Relaxed structures: P-3m1 SiTe2(01-11) on Fm-3m NaBr(100)

5 cells of SiTe2(01-11) on 8 of NaBr(100), with [10-1-1] along [01-3]; the film is strained by −1.1% and −1.6% in the plane and +1.4% along its normal. The learned potential PET-MAD placed the film on the substrate, for up to three pairs of terminations. DFT then relaxed up to 6 Å on each side of the interface, with the rest of the substrate held and the rest of the film rigid, and the same atoms of each slab alone.

The interface (56 Br, 56 Na, 20 Si and 40 Te atoms), relaxed in r2SCAN+rVV10:
172
Lattice="4.165 8.3299 0 -12.4949 8.3299 0 0 0 44.8" pbc="T T F"
Br -2.081 2.077 6.714
Br -6.246 6.242 6.714
Br -2.081 6.242 6.714
Br 2.084 6.242 6.714
Br -10.411 10.407 6.714
Br -6.246 10.407 6.714
Br -2.081 10.407 6.714
Br -6.246 14.572 6.714
Na -4.162 4.162 6.843
Na 0.003 4.162 6.843
Na -8.327 8.327 6.843
Na -4.162 8.327 6.843
Na 0.003 8.327 6.843
Na -8.327 12.492 6.843
Na -4.162 12.492 6.843
Na -8.327 16.657 6.843
Na -2.074 2.085 9.705
Br -4.165 4.162 9.742
Br 0 4.162 9.742
Na -6.239 6.25 9.705
Na -2.074 6.25 9.705
Na 2.091 6.25 9.705
Br -8.33 8.327 9.742
Br -4.165 8.327 9.742
Br 0 8.327 9.742
Br 4.165 8.327 9.742
Na -10.404 10.415 9.705
Na -6.239 10.415 9.705
Na -2.074 10.415 9.705
Br -8.33 12.492 9.742
Br -4.165 12.492 9.742
Na -6.239 14.58 9.705
Na 0 0 12.675
Br -2.083 2.083 12.675
Na -4.165 4.165 12.675
Na 0 4.165 12.675
Br -6.247 6.247 12.675
Br -2.083 6.247 12.675
Br 2.083 6.247 12.675
Na -8.33 8.33 12.675
Na -4.165 8.33 12.675
Na 0 8.33 12.675
Br -10.412 10.412 12.675
Br -6.247 10.412 12.675
Br -2.083 10.412 12.675
Na -8.33 12.495 12.675
Na -4.165 12.495 12.675
Br -6.247 14.577 12.675
Br 0 0 15.62
Na -2.083 2.083 15.62
Br -4.165 4.165 15.62
Br 0 4.165 15.62
Na -6.247 6.247 15.62
Na -2.083 6.247 15.62
Na 2.083 6.247 15.62
Br -8.33 8.33 15.62
Br -4.165 8.33 15.62
Br 0 8.33 15.62
Na -10.412 10.412 15.62
Na -6.247 10.412 15.62
Na -2.083 10.412 15.62
Br -8.33 12.495 15.62
Br -4.165 12.495 15.62
Na -6.247 14.577 15.62
Na 0 0 18.565
Br -2.083 2.083 18.565
Na -4.165 4.165 18.565
Na 0 4.165 18.565
Br -6.247 6.247 18.565
Br -2.083 6.247 18.565
Br 2.083 6.247 18.565
Na -8.33 8.33 18.565
Na -4.165 8.33 18.565
Na 0 8.33 18.565
Br -10.412 10.412 18.565
Br -6.247 10.412 18.565
Br -2.083 10.412 18.565
Na -8.33 12.495 18.565
Na -4.165 12.495 18.565
Br -6.247 14.577 18.565
Br -8.333 8.308 21.448
Br -4.152 4.156 21.512
Br -0.011 4.16 21.497
Na -6.243 6.214 21.512
Na -2.083 6.248 21.532
Na 2.086 6.238 21.518
Br -4.178 8.322 21.487
Br 0.004 8.325 21.532
Na -10.416 10.418 21.504
Na -6.25 10.407 21.544
Na -2.083 10.414 21.502
Br -8.319 12.483 21.516
Br -4.188 12.493 21.524
Br -8.327 16.655 21.515
Na -2.085 2.076 21.574
Na -6.265 14.561 21.56
Na -8.359 8.312 24.253
Na 0 0.011 24.431
Na 0.027 4.167 24.395
Br 2.111 6.214 24.443
Na -4.178 8.319 24.371
Br -10.394 10.391 24.423
Br -2.109 10.432 24.403
Na -4.184 4.142 24.46
Br -6.251 6.212 24.459
Br -2.114 6.238 24.502
Na 0.016 8.34 24.485
Na -4.191 12.445 24.473
Na -8.336 12.451 24.464
Br -2.069 2.102 24.601
Br -6.277 10.35 24.556
Br -6.258 14.553 24.619
Te -7.896 7.593 27.432
Te -1.962 8.488 27.582
Te -0.448 4.811 27.741
Te 2.114 7.757 27.924
Te -4.467 11.552 28.11
Te -4.943 4.541 28.221
Te -11.545 9.523 28.177
Te -8.531 11.953 28.231
Si -7.353 5.337 28.689
Si -0.139 7.135 28.704
Si -9.102 9.463 28.724
Si 1.468 3.588 28.846
Si -2.106 10.736 28.764
Te -2.585 1.949 28.88
Te -5.489 8.154 29.096
Te -7.626 5.685 31.187
Te -0.159 7.313 31.226
Te -9.154 8.96 31.197
Te 1.44 3.94 31.334
Te -1.788 10.541 31.282
Si 0.898 9.857 31.47
Si -6.596 8.241 31.555
Si -5.04 4.817 31.674
Si 2.462 6.539 31.703
Te -4.079 7.365 31.732
Si -8.353 11.553 31.697
Te -7.507 14.073 31.724
Te -0.78 0.699 31.843
Te -2.48 4.039 31.781
Te -5.776 10.743 31.866
Te -5.417 4.665 34.263
Te 2.08 6.33 34.263
Te -7.083 7.996 34.263
Te 0.414 9.662 34.263
Te -8.749 11.328 34.263
Si -2.882 3.85 34.518
Si -4.548 7.182 34.518
Si 2.949 8.848 34.518
Si -6.214 10.514 34.518
Si -7.88 13.846 34.518
Te -0.243 3.068 34.708
Te -1.909 6.4 34.708
Te -11.072 8.066 34.708
Te -3.575 9.732 34.708
Te -5.241 13.064 34.708
Si -0.569 2.861 37.236
Te -3.276 3.675 37.217
Si -2.235 6.193 37.236
Te -4.942 7.007 37.217
Si -11.398 7.859 37.236
Te 2.555 8.673 37.217
Si -3.901 9.525 37.236
Te -6.608 10.339 37.217
Si -5.567 12.857 37.236
Te -8.274 13.671 37.217
Te -0.02 5.205 38.155
Te -9.183 6.871 38.155
Te -1.686 8.537 38.155
Te -10.849 10.203 38.155
Te -3.352 11.869 38.155

The strained slab of P-3m1 SiTe2(01-11) alone (20 Si and 40 Te atoms), relaxed in r2SCAN+rVV10:
60
Lattice="4.165 8.3299 0 -12.4949 8.3299 0 0 0 24" pbc="T T F"
Te -9.39 7.309 6.659
Te -0.533 5.545 6.81
Te -11.307 10.551 6.838
Te -2.362 8.74 6.854
Te -4.094 11.993 6.893
Te -5.364 6.653 7.15
Te -4.076 3.952 7.279
Si -7.621 5.915 7.782
Si -2.015 11 7.845
Te 1.407 9.608 7.893
Si 1.425 4.462 7.97
Si -0.338 7.773 7.956
Si -9.356 9.427 7.984
Te -7.559 11.105 8.033
Te -9.335 14.585 8.009
Te -7.804 5.633 10.299
Te 1.417 3.92 10.446
Te -0.258 7.277 10.448
Te -1.936 10.627 10.36
Te -9.481 8.891 10.463
Si 2.425 6.451 10.68
Si 0.73 9.803 10.702
Si -8.422 11.427 10.688
Te -2.623 4.018 10.933
Si -5.161 4.81 10.861
Te -4.298 7.329 10.892
Si -6.842 8.117 10.873
Te -0.922 0.666 10.988
Te -5.924 10.624 11.016
Te -7.577 13.96 11.006
Te -5.516 4.599 13.411
Te 1.981 6.265 13.411
Te -7.182 7.931 13.411
Te 0.315 9.597 13.411
Te -8.848 11.263 13.411
Si -2.981 3.785 13.667
Si -4.647 7.117 13.667
Si 2.85 8.783 13.667
Si -6.313 10.449 13.667
Si -7.979 13.781 13.667
Te -0.342 3.002 13.857
Te -2.008 6.334 13.857
Te -11.171 8 13.857
Te -3.674 9.666 13.857
Te -5.34 12.998 13.857
Si -0.668 2.796 16.385
Te -3.374 3.61 16.365
Si -2.334 6.128 16.385
Te -5.04 6.941 16.365
Si -11.497 7.794 16.385
Te 2.457 8.607 16.365
Si -4 9.46 16.385
Te -6.706 10.273 16.365
Si -5.666 12.792 16.385
Te -8.372 13.605 16.365
Te -0.119 5.14 17.304
Te -9.281 6.806 17.304
Te -1.785 8.472 17.304
Te -10.947 10.138 17.304
Te -3.451 11.804 17.304
